Relaxed structures: Zn0.25Cd0.75Se/Zn0.5Mg0.5Se0.625Te0.375 on Zn0.25Cd0.75Se(001)

Each layer is strained to the substrate's lattice, and an alloy is one quasirandom cell.

Bulk Zn0.5Mg0.5Se0.625Te0.375, strained in its (001) plane (8 Mg, 10 Se, 6 Te and 8 Zn atoms), relaxed in r2SCAN+rVV10:
32
Lattice="8.4825 0 0 0 8.4825 0 0 0 11.8413" pbc="T T T"
Mg 4.098 4.214 0.634
Zn 4.186 0.025 0.763
Zn 0.048 0.024 0.941
Zn 0.139 4.22 0.892
Se 6.302 0.079 2.129
Se 2.181 -0.001 2.23
Te 6.363 4.172 2.207
Se 2.142 4.239 2.313
Zn 2.187 2.075 3.6
Zn 2.189 6.405 3.607
Zn 6.267 2.01 3.66
Mg 6.246 6.505 3.656
Se 4.205 2.075 5.022
Te 0.012 2.038 5.099
Se 4.141 6.399 5.106
Te 0.085 6.43 5.175
Mg 4.102 4.211 6.458
Mg 4.214 0.028 6.578
Zn 0.052 0.024 6.769
Mg 0.143 4.209 6.789
Se 6.379 0.004 8.044
Se 2.131 0.075 8.124
Se 2.232 4.16 8.243
Te 6.266 4.248 8.152
Zn 2.21 2.055 9.6
Mg 2.233 6.413 9.563
Mg 6.267 1.978 9.674
Mg 6.257 6.517 9.684
Se 4.15 2.005 11.118
Te 0.112 2.1 11.182
Se 4.202 6.47 11.197
Te 0.047 6.384 11.251

A superlattice of the two layers (17 Cd, 10 Mg, 39 Se, 9 Te and 21 Zn atoms), relaxed in r2SCAN:
96
Lattice="8.4825 0 0 0 8.4825 0 0 0 35.7387" pbc="T T T"
Cd 4.16 4.219 0.634
Cd 4.156 0.003 0.687
Zn 0.091 0.004 0.823
Cd 0.059 4.222 0.768
Se 6.439 8.469 2.079
Se 6.311 4.253 2.169
Se 2.053 0.003 2.337
Se 2.154 4.237 2.388
Zn 2.116 2.111 3.695
Cd 6.353 2.095 3.673
Zn 2.114 6.371 3.706
Cd 6.352 6.388 3.717
Se 0.102 2.123 5.106
Se 4.128 2.11 5.117
Se 0.116 6.357 5.15
Se 4.111 6.366 5.159
Cd 0.064 0.021 6.71
Cd 4.176 0.018 6.731
Cd 0.054 4.218 6.722
Cd 4.169 4.216 6.736
Se 6.368 0.002 8.212
Se 6.365 4.241 8.238
Se 2.112 0.111 8.38
Se 2.098 4.118 8.406
Zn 2.1 2.098 9.84
Cd 6.388 2.108 9.826
Cd 2.102 6.368 9.818
Cd 6.395 6.377 9.816
Se 4.126 2.125 11.242
Se 0.12 2.019 11.329
Se 4.242 6.353 11.349
Se 0.014 6.464 11.434
Zn 0.059 0.026 12.82
Cd 0.066 4.212 12.849
Cd 4.178 0.029 12.867
Cd 4.155 4.208 12.883
Se 6.49 0.032 14.189
Se 6.364 4.227 14.331
Se 1.984 0.006 14.384
Se 2.098 4.245 14.562
Zn 2.062 2.063 15.801
Zn 2.062 6.431 15.814
Cd 6.424 6.415 15.808
Cd 6.426 2.082 15.855
Se 4.11 2.016 17.175
Se 4.127 6.477 17.177
Se 0.145 2.106 17.342
Se 0.123 6.384 17.34
Mg 4.065 4.242 18.461
Zn 4.185 0.013 18.6
Zn 0.056 0.01 18.697
Zn 0.151 4.239 18.658
Se 6.33 0.058 19.917
Te 6.375 4.2 19.976
Se 2.157 8.473 20.039
Se 2.116 4.249 20.132
Zn 6.284 2.022 21.439
Zn 2.177 2.073 21.412
Zn 2.172 6.407 21.442
Mg 6.258 6.504 21.485
Se 4.218 2.073 22.822
Te 0.007 2.036 22.925
Se 4.145 6.399 22.927
Te 0.078 6.425 23.024
Mg 4.108 4.204 24.285
Mg 4.217 0.031 24.412
Zn 0.049 0.025 24.617
Mg 0.139 4.196 24.628
Se 6.372 0.003 25.895
Se 2.137 0.071 25.969
Te 6.264 4.249 25.994
Se 2.234 4.16 26.072
Mg 2.234 6.404 27.418
Mg 6.258 1.979 27.526
Zn 2.21 2.058 27.455
Mg 6.265 6.516 27.544
Se 4.152 2.016 28.979
Te 0.104 2.104 29.035
Te 0.051 6.386 29.11
Se 4.206 6.472 29.051
Mg 4.109 4.223 30.347
Zn 4.189 0.03 30.473
Zn 0.055 0.029 30.648
Zn 0.133 4.22 30.603
Se 6.305 0.081 31.848
Te 6.367 4.176 31.944
Se 2.188 0.005 31.955
Se 2.143 4.237 32.017
Zn 2.206 2.091 33.337
Zn 2.199 6.391 33.331
Zn 6.266 2.004 33.407
Mg 6.243 6.518 33.397
Te 0.029 1.992 34.848
Se 4.209 2.088 34.772
Se 4.142 6.373 34.819
Te 0.087 6.476 34.89
